Relaxed point defects in CdIn4SeSb4 (Cm)

Each is one defect in a periodic cell, named by the atoms that it adds and removes. Nearby atoms may have rearranged, and its site needn't be the most stable one. Unless it was free, the lattice is the bulk crystal's, which may come from another functional.

Sb in place of one Se atom (Cd10In40Sb41Se9, charge -1), relaxed in r2SCAN:
100
Lattice="-15.1785 0 0.022 2.0553 11.5013 9.7294 -2.0553 11.5013 -9.7294" pbc="T T T"
Cd -17.205 11.507 -9.62
Sb -9.008 11.51 -8.306
In -6.279 11.508 -7.847
Sb -5.529 9.218 -6.369
Sb -5.528 13.796 -6.368
Sb -13.165 11.506 -6.32
In -2.742 9.191 -5.898
In -10.345 11.508 -5.887
In -2.741 13.823 -5.899
Sb -2.011 6.9 -4.439
Sb -9.628 9.213 -4.403
Sb -2.043 11.508 -4.444
Sb -9.627 13.803 -4.403
Sb -2.011 16.115 -4.44
In -6.824 4.617 -3.862
In -6.844 9.208 -3.854
In -6.843 13.806 -3.853
In -6.823 18.399 -3.863
In -14.423 6.911 -3.823
In -14.458 11.505 -3.815
In -14.424 16.1 -3.824
Sb -13.823 4.611 -2.333
Sb -6.219 6.913 -2.348
Sb -13.807 9.209 -2.321
Sb -6.23 11.506 -2.345
Sb -13.808 13.803 -2.322
Sb -6.22 16.102 -2.349
Sb -13.824 18.401 -2.334
In -11.048 4.611 -1.973
In -3.439 6.902 -1.973
In -3.453 11.508 -1.975
In -3.44 16.114 -1.973
In -11.049 18.404 -1.973
In -11.025 9.19 -1.944
In -11.026 13.824 -1.945
Sb -10.337 2.334 -0.492
Sb -2.751 4.597 -0.493
Sb -10.339 6.895 -0.461
Sb -2.749 9.209 -0.487
Sb -10.342 11.507 -0.471
Sb -2.75 13.808 -0.487
Sb -10.339 16.119 -0.462
Sb -2.752 18.418 -0.492
Sb -10.341 20.683 -0.492
Cd -7.59 2.373 0.108
Cd -0.009 4.601 0.099
Cd -7.59 6.932 0.103
Cd -0.004 9.204 0.098
Cd -7.596 11.508 0.103
Cd -0.004 13.81 0.098
Cd -7.591 16.084 0.102
Cd -0.009 18.413 0.099
Cd -7.595 20.648 0.107
Se -14.488 2.31 1.526
Se -6.903 4.667 1.515
Se -14.493 6.905 1.524
Se -6.904 9.223 1.517
Se -14.494 11.509 1.521
Se -6.904 13.797 1.516
Se -14.494 16.112 1.523
Se -6.905 18.353 1.514
Se -14.489 20.707 1.527
In -11.804 2.289 1.901
In -4.225 4.583 1.892
In -11.814 6.894 1.918
In -4.224 9.208 1.897
In -11.815 11.506 1.91
In -4.224 13.807 1.896
In -11.815 16.118 1.917
In -4.228 18.431 1.892
In -11.806 20.724 1.901
Sb -3.492 6.894 3.339
Sb -3.494 16.12 3.339
Sb -11.083 4.593 3.378
Sb -11.087 9.203 3.377
Sb -3.498 11.507 3.37
Sb -11.087 13.81 3.377
Sb -11.086 18.419 3.378
In -8.273 4.594 3.843
In -0.689 6.91 3.828
In -8.277 9.207 3.844
In -0.689 11.507 3.826
In -8.277 13.811 3.844
In -0.692 16.107 3.826
In -8.275 18.424 3.841
Sb -7.552 6.901 5.294
Sb 0.034 9.21 5.287
Sb -7.542 11.509 5.293
Sb 0.034 13.807 5.285
Sb -7.553 16.118 5.293
In -12.371 9.21 5.909
In -4.771 11.507 5.912
In -12.371 13.803 5.908
Sb -4.173 9.179 7.373
Sb -11.718 11.508 7.395
Sb -4.171 13.836 7.371
In -1.393 9.229 7.763
In -8.943 11.509 7.775
In -1.391 13.788 7.76
Sb -0.644 11.509 9.251
